Relaxed structures: Fmmm Rb2P3(111) on Fd-3m Si(111)

2 cells of Rb2P3(111) on 8 of Si(111), with [1-10] along [1-21]; the film is strained by +1.7% and −4.2% in the plane and +1.1% along its normal. The learned potential PET-MAD placed the film on the substrate, for up to three pairs of terminations. DFT then relaxed up to 6 Å on each side of the interface, with the rest of the substrate held and the rest of the film rigid, and the same atoms of each slab alone.

The interface (8 H, 48 P, 32 Rb and 128 Si atoms), relaxed in r2SCAN+rVV10:
216
Lattice="0 6.6516 0 -15.3612 0 0 0 0 61.44" pbc="T T F"
H -15.35 0.006 6.593
H -11.509 0.006 6.593
H -7.669 0.006 6.593
H -3.829 0.006 6.593
H -13.43 3.332 6.593
H -9.589 3.332 6.593
H -5.749 3.332 6.593
H -1.909 3.332 6.593
Si -15.352 0.004 8.086
Si -11.512 0.004 8.086
Si -7.672 0.004 8.086
Si -3.832 0.004 8.086
Si -13.432 3.33 8.086
Si -9.592 3.33 8.086
Si -5.752 3.33 8.086
Si -1.911 3.33 8.086
Si -13.433 1.111 8.842
Si -9.593 1.111 8.842
Si -5.753 1.111 8.842
Si -1.913 1.111 8.842
Si -15.354 4.437 8.842
Si -11.513 4.437 8.842
Si -7.673 4.437 8.842
Si -3.833 4.437 8.842
Si -13.432 1.112 11.191
Si -9.591 1.112 11.191
Si -5.751 1.112 11.191
Si -1.911 1.112 11.191
Si -15.352 4.438 11.191
Si -11.512 4.438 11.191
Si -7.671 4.438 11.191
Si -3.831 4.438 11.191
Si -15.352 2.22 11.971
Si -11.511 2.22 11.971
Si -7.671 2.22 11.971
Si -3.831 2.22 11.971
Si -13.431 5.546 11.971
Si -9.591 5.546 11.971
Si -5.751 5.546 11.971
Si -1.911 5.546 11.971
Si -11.521 2.217 14.318
Si -7.681 2.217 14.318
Si -3.84 2.217 14.318
Si 0 2.217 14.318
Si -13.441 5.543 14.318
Si -9.601 5.543 14.318
Si -5.76 5.543 14.318
Si -1.92 5.543 14.318
Si -11.521 0 15.102
Si -7.681 0 15.102
Si -3.84 0 15.102
Si 0 0 15.102
Si -13.441 3.326 15.102
Si -9.601 3.326 15.102
Si -5.76 3.326 15.102
Si -1.92 3.326 15.102
Si -11.521 0 17.453
Si -7.681 0 17.453
Si -3.84 0 17.453
Si 0 0 17.453
Si -13.441 3.326 17.453
Si -9.601 3.326 17.453
Si -5.76 3.326 17.453
Si -1.92 3.326 17.453
Si -13.441 1.109 18.237
Si -9.601 1.109 18.237
Si -5.76 1.109 18.237
Si -1.92 1.109 18.237
Si -11.521 4.434 18.237
Si -7.681 4.434 18.237
Si -3.84 4.434 18.237
Si 0 4.434 18.237
Si -13.441 1.109 20.589
Si -9.601 1.109 20.589
Si -5.76 1.109 20.589
Si -1.92 1.109 20.589
Si -11.521 4.434 20.589
Si -7.681 4.434 20.589
Si -3.84 4.434 20.589
Si 0 4.434 20.589
Si -11.521 2.217 21.373
Si -7.681 2.217 21.373
Si -3.84 2.217 21.373
Si 0 2.217 21.373
Si -13.441 5.543 21.373
Si -9.601 5.543 21.373
Si -5.76 5.543 21.373
Si -1.92 5.543 21.373
Si -11.521 2.217 23.724
Si -7.681 2.217 23.724
Si -3.84 2.217 23.724
Si 0 2.217 23.724
Si -13.441 5.543 23.724
Si -9.601 5.543 23.724
Si -5.76 5.543 23.724
Si -1.92 5.543 23.724
Si -11.521 0 24.508
Si -7.681 0 24.508
Si -3.84 0 24.508
Si 0 0 24.508
Si -13.441 3.326 24.508
Si -9.601 3.326 24.508
Si -5.76 3.326 24.508
Si -1.92 3.326 24.508
Si -7.713 0.006 26.844
Si -5.778 3.316 26.849
Si -3.817 0.011 26.866
Si -13.429 3.336 26.885
Si -9.636 3.312 26.857
Si -1.929 3.316 26.871
Si -15.345 6.632 26.879
Si -11.526 6.639 26.878
Si -5.769 1.088 27.589
Si -7.711 4.429 27.566
Si -3.87 4.432 27.613
Si -13.437 1.117 27.654
Si -9.617 1.108 27.664
Si -1.89 1.111 27.686
Si -11.511 4.441 27.729
Si -0.008 4.406 27.671
Si -7.733 4.363 29.894
Si -13.341 1.118 30.011
Si -5.807 1.092 29.95
Si -9.608 1.174 30.025
Si -0.111 4.442 30.039
Si -3.872 4.476 29.975
Si -1.826 1.013 30.09
Si -11.536 4.358 30.136
Si -3.805 2.174 30.24
Si -13.507 5.528 30.639
Si -5.886 5.523 30.715
Si -15.258 2.21 30.845
Si -7.634 2.21 30.801
Si -9.557 5.577 30.768
Si -11.503 2.179 31.037
Si -2.031 5.504 30.951
P -8.69 5.037 32.908
P -6.508 5.394 32.947
P -14.825 1.804 33.184
Rb -4.021 3.368 33.267
Rb -12.079 6.235 33.494
Rb -9.103 1.84 33.628
Rb -0.315 5.096 33.571
P -5.86 0.651 33.795
P -13.212 2.951 34.136
P -1.39 1.681 34.18
P -9.326 5.225 35
P -6.484 0.74 35.851
P -1.853 2.936 35.894
P -13.739 4.099 35.938
P -8.502 0.128 36.312
Rb -6.456 4.074 36.332
Rb -3.193 6.317 36.352
Rb -14.529 0.868 36.66
Rb -10.777 2.687 36.688
P -0.324 4.103 36.822
Rb -5.853 1.079 39.324
P -12.318 1.158 39.333
Rb -13.533 4.405 39.324
P -4.637 4.483 39.333
Rb -1.903 2.478 39.464
Rb -9.584 5.804 39.464
P -10.793 2.454 40.114
P -3.113 5.779 40.114
P -14.26 1.12 40.225
P -6.58 4.446 40.225
P -3.577 0.401 41.788
P -11.257 3.727 41.788
P -14.729 2.389 41.904
P -7.048 5.715 41.904
Rb -8.248 2.354 42.552
Rb -0.568 5.679 42.552
P -5.514 0.343 42.698
Rb -11.98 0.432 42.694
P -13.195 3.669 42.698
Rb -4.299 3.758 42.694
Rb -3.272 0.705 45.358
P -9.737 0.783 45.367
Rb -10.953 4.031 45.358
P -2.057 4.109 45.367
Rb -14.684 2.103 45.498
Rb -7.004 5.429 45.498
P -8.213 2.079 46.148
P -0.532 5.405 46.148
P -11.68 0.746 46.26
P -3.999 4.072 46.26
P -0.996 0.027 47.822
P -8.677 3.352 47.822
P -12.149 2.015 47.939
P -4.468 5.34 47.939
Rb -5.668 1.979 48.586
Rb -13.348 5.305 48.586
Rb -9.399 0.058 48.728
P -10.614 3.295 48.732
Rb -1.719 3.384 48.728
P -2.934 6.62 48.732
Rb -0.727 0.315 51.398
P -7.203 0.423 51.363
Rb -8.408 3.641 51.398
P -14.884 3.749 51.363
Rb -12.165 1.683 51.472
Rb -4.485 5.009 51.472
P -5.655 1.661 52.211
P -13.336 4.987 52.211
P -9.135 0.342 52.305
P -1.455 3.668 52.305
P -9.623 1.67 53.937
P -6.14 2.932 53.89
P -1.942 4.996 53.937
P -13.821 6.258 53.89
Rb -3.07 1.707 54.591
Rb -10.751 5.032 54.591
Rb -14.547 2.942 54.721
Rb -6.867 6.268 54.721
P -8.065 2.853 54.821
P -0.384 6.178 54.821

The strained slab of Fmmm Rb2P3(111) alone (48 P and 32 Rb atoms), relaxed in r2SCAN+rVV10:
80
Lattice="0 6.6516 0 -15.3612 0 0 0 0 35.84" pbc="T T F"
P -14.847 1.589 7.098
P -7.167 4.91 7.099
Rb -8.335 1.461 7.249
Rb -0.651 4.789 7.248
Rb -4.462 2.724 7.359
Rb -12.142 6.052 7.365
P -13.283 2.764 8
P -5.604 6.094 7.992
P -1.403 1.474 8.062
P -9.086 4.8 8.061
P -6.075 0.748 9.647
P -13.758 4.079 9.646
P -1.887 2.764 9.727
P -9.565 6.085 9.731
Rb -14.496 0.803 10.532
Rb -10.738 2.736 10.452
Rb -6.812 4.129 10.53
Rb -3.057 6.063 10.451
P -8.022 0.697 10.566
P -0.342 4.02 10.569
P -12.277 1.131 13.213
Rb -5.812 1.052 13.204
Rb -13.492 4.378 13.204
P -4.596 4.456 13.213
Rb -1.863 2.451 13.344
Rb -9.543 5.777 13.344
P -10.752 2.426 13.994
P -3.072 5.752 13.994
P -14.22 1.093 14.105
P -6.539 4.419 14.105
P -3.536 0.374 15.668
P -11.216 3.7 15.668
P -14.688 2.362 15.784
P -7.008 5.688 15.784
Rb -8.207 2.327 16.432
Rb -0.527 5.652 16.432
P -5.473 0.316 16.578
Rb -11.939 0.405 16.574
P -13.154 3.642 16.578
Rb -4.258 3.731 16.574
Rb -3.232 0.678 19.238
P -9.697 0.756 19.247
Rb -10.912 4.004 19.238
P -2.016 4.082 19.247
Rb -14.644 2.076 19.378
Rb -6.963 5.402 19.378
P -8.172 2.052 20.029
P -0.492 5.378 20.029
P -11.639 0.719 20.14
P -3.959 4.044 20.14
P -0.956 0 21.702
P -8.636 3.325 21.702
P -12.108 1.988 21.819
P -4.427 5.313 21.819
Rb -5.627 1.952 22.466
Rb -13.308 5.278 22.466
Rb -9.359 0.031 22.608
P -10.574 3.268 22.612
Rb -1.678 3.357 22.608
P -2.893 6.593 22.612
P -7.162 0.396 25.243
P -14.843 3.722 25.243
Rb -0.686 0.288 25.278
Rb -8.367 3.614 25.278
Rb -12.125 1.656 25.352
Rb -4.444 4.982 25.352
P -5.614 1.634 26.091
P -13.295 4.96 26.091
P -9.095 0.315 26.185
P -1.414 3.641 26.185
P -9.582 1.643 27.817
P -6.099 2.905 27.77
P -1.901 4.969 27.817
P -13.78 6.231 27.77
Rb -3.029 1.679 28.471
Rb -10.71 5.005 28.471
Rb -14.507 2.915 28.601
Rb -6.826 6.24 28.601
P -8.024 2.826 28.701
P -0.343 6.151 28.701
